Relaxed structures: P-3m1 PtSe2(0001) on Pmn21 Cu3PSe4(010)

4 cells of PtSe2(0001) on 1 of Cu3PSe4(010), with [1-100] along [001]; the film is strained by +2.4% and −1.6% in the plane and −0.4% along its normal. The learned potential PET-MAD placed the film on the substrate, for up to three pairs of terminations. DFT then relaxed up to 6 Å on each side of the interface, with the rest of the substrate held and the rest of the film rigid, and the same atoms of each slab alone.

The interface (24 Cu, 8 P, 12 Pt and 56 Se atoms), relaxed in r2SCAN+rVV10:
100
Lattice="6.3565 0 0 0 7.6379 0 0 0 53.76" pbc="T T F"
Se 5.695 2.011 6.88
Se 5.686 5.642 6.888
Cu 3.594 1.846 7.809
Se 2.315 3.816 7.78
Cu 3.582 5.785 7.809
P 0.046 3.826 8.016
Cu 6.117 0.007 8.173
Se 2.298 -0.001 8.374
Cu 3.202 3.82 10.033
Se 5.607 3.821 10.153
P 3.193 0.001 10.432
Se 5.462 -0.001 10.467
Cu 0.087 1.963 11.362
Cu 0.087 5.675 11.366
Se 2.456 1.857 11.454
Se 2.456 5.781 11.454
Se 5.634 1.962 13.613
Se 5.634 5.676 13.613
Cu 3.27 1.874 13.712
Cu 3.27 5.764 13.712
P 0.021 3.819 14.703
Se 2.288 3.819 14.658
Cu 0.001 0 14.837
Se 2.4 0 14.895
Se 5.578 3.819 16.811
Cu 3.18 3.819 16.869
P 3.2 0 17.003
Se 5.466 0 17.049
Cu 0.092 1.945 17.994
Cu 0.092 5.693 17.994
Se 2.456 1.857 18.093
Se 2.456 5.781 18.093
Se 5.634 1.962 20.252
Se 5.634 5.676 20.252
Cu 3.27 1.874 20.351
Cu 3.27 5.764 20.351
P 0.021 3.819 21.342
Se 2.288 3.819 21.297
Cu 0.001 0 21.476
Se 2.4 0 21.534
Se 5.578 3.819 23.45
Cu 3.18 3.819 23.508
P 3.2 0 23.642
Se 5.466 0 23.688
Cu 0.092 1.945 24.633
Cu 0.092 5.693 24.633
Se 2.456 1.857 24.732
Se 2.456 5.781 24.732
Se 5.656 1.959 26.913
Se 5.656 5.671 26.913
Cu 3.303 1.871 26.966
Cu 3.302 5.76 26.966
Se 2.31 3.815 27.864
P 0.049 3.815 28.021
Cu 0.018 7.633 28.128
Se 2.414 7.634 28.083
Cu 3.217 3.813 30.048
Se 5.599 3.813 30.166
P 3.18 7.632 30.195
Se 5.469 7.631 30.329
Cu 0.136 1.9 31.306
Se 2.508 1.857 31.26
Cu 0.135 5.724 31.309
Se 2.507 5.77 31.258
Se 6.314 1.923 33.742
Se 6.314 5.699 33.742
Se 3.204 3.811 33.803
Se 3.228 7.63 33.81
Pt 1.033 7.63 35.02
Pt 4.2 1.905 35.112
Pt 1.028 3.811 35.053
Pt 4.2 5.717 35.113
Se 2.041 1.89 36.344
Se 2.041 5.732 36.344
Se 5.276 3.811 36.402
Se 5.268 7.63 36.366
Se 6.249 1.901 39.037
Se 3.071 3.81 39.037
Se 6.249 5.72 39.037
Se 3.071 7.63 39.037
Pt 4.109 1.903 40.335
Pt 0.93 3.812 40.335
Pt 4.109 5.722 40.335
Pt 0.93 7.631 40.335
Se 1.97 1.903 41.631
Se 5.148 3.812 41.631
Se 1.97 5.722 41.631
Se 5.148 7.631 41.631
Se 6.134 1.894 44.323
Se 2.956 3.803 44.323
Se 6.134 5.713 44.323
Se 2.956 7.622 44.323
Pt 3.99 1.895 45.603
Pt 0.812 3.804 45.603
Pt 3.99 5.714 45.603
Pt 0.812 7.623 45.603
Se 1.847 1.895 46.904
Se 5.025 3.804 46.904
Se 1.847 5.714 46.904
Se 5.025 7.623 46.904

The slab of Pmn21 Cu3PSe4(010) alone (24 Cu, 8 P and 32 Se atoms), relaxed in r2SCAN+rVV10:
64
Lattice="6.3565 0 0 0 7.6379 0 0 0 38.4" pbc="T T F"
Se 5.695 2.011 6.906
Se 5.686 5.642 6.914
Cu 3.594 1.846 7.835
Se 2.315 3.816 7.806
Cu 3.582 5.785 7.835
P 0.046 3.826 8.042
Cu 6.117 0.007 8.199
Se 2.298 -0.001 8.4
Cu 3.202 3.82 10.059
Se 5.607 3.821 10.179
P 3.193 0.001 10.458
Se 5.462 -0.001 10.492
Cu 0.087 1.963 11.388
Cu 0.087 5.675 11.392
Se 2.456 1.857 11.48
Se 2.456 5.781 11.48
Se 5.634 1.962 13.639
Se 5.634 5.676 13.639
Cu 3.27 1.874 13.738
Cu 3.27 5.764 13.738
P 0.021 3.819 14.729
Se 2.288 3.819 14.683
Cu 0.001 0 14.863
Se 2.4 0 14.921
Se 5.578 3.819 16.837
Cu 3.18 3.819 16.895
P 3.2 0 17.029
Se 5.466 0 17.074
Cu 0.092 1.945 18.02
Cu 0.092 5.693 18.02
Se 2.456 1.857 18.119
Se 2.456 5.781 18.119
Se 5.634 1.962 20.278
Se 5.634 5.676 20.278
Cu 3.27 1.874 20.377
Cu 3.27 5.764 20.377
Se 2.288 3.819 21.323
P 0.021 3.819 21.368
Cu 0.001 0 21.502
Se 2.4 0 21.56
Cu 3.18 3.819 23.534
Se 5.578 3.819 23.476
P 3.2 0 23.668
Se 5.466 0 23.713
Cu 0.092 1.945 24.659
Cu 0.092 5.693 24.659
Se 2.456 1.857 24.758
Se 2.456 5.781 24.758
Se 5.654 1.906 26.928
Se 5.654 5.73 26.928
Cu 3.287 1.861 27.011
Cu 3.287 5.774 27.011
P 0.015 3.818 27.943
Se 2.296 3.818 27.913
Se 2.417 7.637 28.196
Cu 0.024 0 28.354
Se 5.484 3.816 30.016
Cu 3.032 3.821 30.2
P 3.187 0 30.334
Cu 0.372 1.934 30.588
Cu 0.375 5.694 30.592
Se 5.462 7.633 30.584
Se 2.503 1.838 31.454
Se 2.504 5.801 31.457

The strained slab of P-3m1 PtSe2(0001) alone (12 Pt and 24 Se atoms), relaxed in r2SCAN+rVV10:
36
Lattice="6.3565 0 0 0 7.6379 0 0 0 26.88" pbc="T T F"
Se 6.35 1.895 6.871
Se 3.172 3.805 6.871
Se 6.35 5.714 6.871
Se 3.172 7.624 6.871
Pt 4.207 1.896 8.171
Pt 1.029 3.804 8.171
Pt 4.207 5.715 8.171
Pt 1.029 7.623 8.171
Se 2.062 1.895 9.452
Se 5.24 3.805 9.452
Se 2.062 5.713 9.452
Se 5.24 7.624 9.452
Se 6.218 1.902 12.142
Se 3.04 3.811 12.142
Se 6.218 5.721 12.142
Se 3.04 7.63 12.142
Pt 4.077 1.904 13.44
Pt 0.899 3.813 13.44
Pt 4.077 5.723 13.44
Pt 0.899 7.632 13.44
Se 1.938 1.904 14.736
Se 5.117 3.813 14.736
Se 1.938 5.723 14.736
Se 5.117 7.632 14.736
Se 6.103 1.895 17.428
Se 2.925 3.804 17.428
Se 6.103 5.714 17.428
Se 2.925 7.623 17.428
Pt 3.959 1.896 18.708
Pt 0.781 3.805 18.708
Pt 3.959 5.715 18.708
Pt 0.781 7.624 18.708
Se 1.815 1.896 20.009
Se 4.994 3.805 20.009
Se 1.815 5.715 20.009
Se 4.994 7.624 20.009
